Relaxed structures: Fm-3m VN(100) on P-3m1 HfTe2(0001)

5 cells of VN(100) on 3 of HfTe2(0001), with [001] along [11-20]; the film is strained by +0.5% and −3.3% in the plane and +1.1% along its normal. The learned potential PET-MAD placed the film on the substrate, for up to three pairs of terminations. DFT then relaxed up to 6 Å on each side of the interface, with the rest of the substrate held and the rest of the film rigid, and the same atoms of each slab alone.

The interface (6 Hf, 30 N, 12 Te and 30 V atoms), relaxed in r2SCAN+rVV10:
78
Lattice="3.9641 0 0 -1.982 10.2989 0 0 0 38.4" pbc="T T F"
Te 1.979 1.141 7.321
Te -0.003 4.574 7.321
Te 1.979 8.007 7.321
Hf 1.978 3.424 9.076
Hf -0.004 6.857 9.076
Hf 1.978 10.29 9.076
Te -0.004 2.288 10.823
Te 1.978 5.721 10.823
Te -0.004 9.154 10.823
Te 1.97 1.151 14.101
Te -0.014 4.574 14.089
Te 1.972 8.027 14.068
Hf 3.945 0.007 15.822
Hf 1.964 3.456 15.839
Hf -0.016 6.883 15.782
Te -0.02 2.29 17.554
Te 1.968 5.801 17.583
Te -0.019 9.127 17.592
N 1.948 0.558 20.411
N 1.961 4.486 20.542
N -0.022 6.67 20.516
N 1.959 8.725 20.494
N -0.023 2.571 20.633
V -0.02 8.92 20.593
V 1.959 6.468 20.661
V -0.036 0.535 20.761
V 1.961 2.484 20.787
V -0.022 4.627 20.806
V 1.987 0.42 22.522
V -0.021 6.592 22.524
V 1.954 8.796 22.453
V -0.028 2.349 22.634
V 1.963 4.749 22.596
N -0.021 8.685 22.631
N 0.001 0.424 22.745
N 1.96 2.555 22.727
N -0.02 4.525 22.732
N 1.961 6.744 22.682
N 1.966 0.481 24.714
N 1.968 4.658 24.723
N -0.024 6.626 24.745
N 1.962 8.712 24.712
N -0.026 2.464 24.754
V -0.016 0.396 24.908
V 1.953 2.666 24.919
V -0.011 4.511 24.883
V 1.957 6.776 24.911
V -0.026 8.755 24.915
N -0.017 0.36 26.844
V 1.965 0.36 26.844
V -0.017 2.42 26.844
N 1.965 2.42 26.844
N -0.017 4.48 26.844
V 1.965 4.48 26.844
V -0.017 6.54 26.844
N 1.965 6.54 26.844
N -0.017 8.6 26.844
V 1.965 8.6 26.844
N 1.966 0.358 28.886
N -0.016 2.418 28.886
N 1.966 4.478 28.886
N -0.016 6.538 28.886
N 1.966 8.598 28.886
V -0.017 0.358 29.02
V 1.965 2.418 29.02
V -0.017 4.477 29.02
V 1.965 6.537 29.02
V -0.017 8.597 29.02
V 1.963 0.358 30.823
V -0.019 2.418 30.823
V 1.963 4.478 30.823
V -0.019 6.538 30.823
V 1.963 8.598 30.823
N -0.016 0.362 31.087
N 1.966 2.421 31.087
N -0.016 4.481 31.087
N 1.966 6.541 31.087
N -0.016 8.601 31.087

The strained slab of Fm-3m VN(100) alone (30 N and 30 V atoms), relaxed in r2SCAN+rVV10:
60
Lattice="3.9641 0 0 -1.982 10.2989 0 0 0 24" pbc="T T F"
N 0.059 6.784 6.595
N 2.042 0.525 6.696
N 0.059 2.718 6.723
N 2.041 8.852 6.745
N 2.041 4.701 6.769
V 0.06 0.703 6.994
V 2.042 2.534 7.002
V 0.059 4.837 6.973
V 2.042 6.795 7.019
V 0.06 8.735 6.954
V 2.041 0.677 8.798
V 0.056 2.518 8.817
V 2.043 4.834 8.815
V 0.055 6.732 8.777
V 2.041 8.678 8.795
N 0.058 0.481 8.917
N 2.04 2.718 8.946
N 0.06 4.654 8.906
N 0.058 8.839 8.894
N 2.037 6.755 9
N 2.044 0.637 10.929
N 0.056 2.616 10.948
N 2.044 4.774 10.941
N 0.056 6.762 10.941
N 2.037 8.844 10.919
V 0.067 0.564 11.09
V 2.041 2.794 11.121
V 0.065 4.693 11.103
V 2.043 6.897 11.145
V 0.05 8.933 11.128
N 0.056 0.401 13.045
V 2.038 0.401 13.045
V 0.056 2.461 13.045
N 2.038 2.461 13.045
N 0.056 4.521 13.045
V 2.038 4.521 13.045
V 0.056 6.58 13.045
N 2.038 6.58 13.045
N 0.056 8.64 13.045
V 2.038 8.64 13.045
N 2.04 0.399 15.088
N 0.058 2.459 15.088
N 2.04 4.519 15.088
N 0.058 6.579 15.088
N 2.04 8.638 15.088
V 0.056 0.399 15.222
V 2.038 2.458 15.222
V 0.056 4.518 15.222
V 2.038 6.578 15.222
V 0.056 8.638 15.222
V 2.036 0.399 17.025
V 0.054 2.459 17.025
V 2.036 4.519 17.025
V 0.054 6.579 17.025
V 2.036 8.638 17.025
N 0.058 0.402 17.289
N 2.04 2.462 17.289
N 0.058 4.522 17.289
N 2.04 6.582 17.289
N 0.058 8.642 17.289
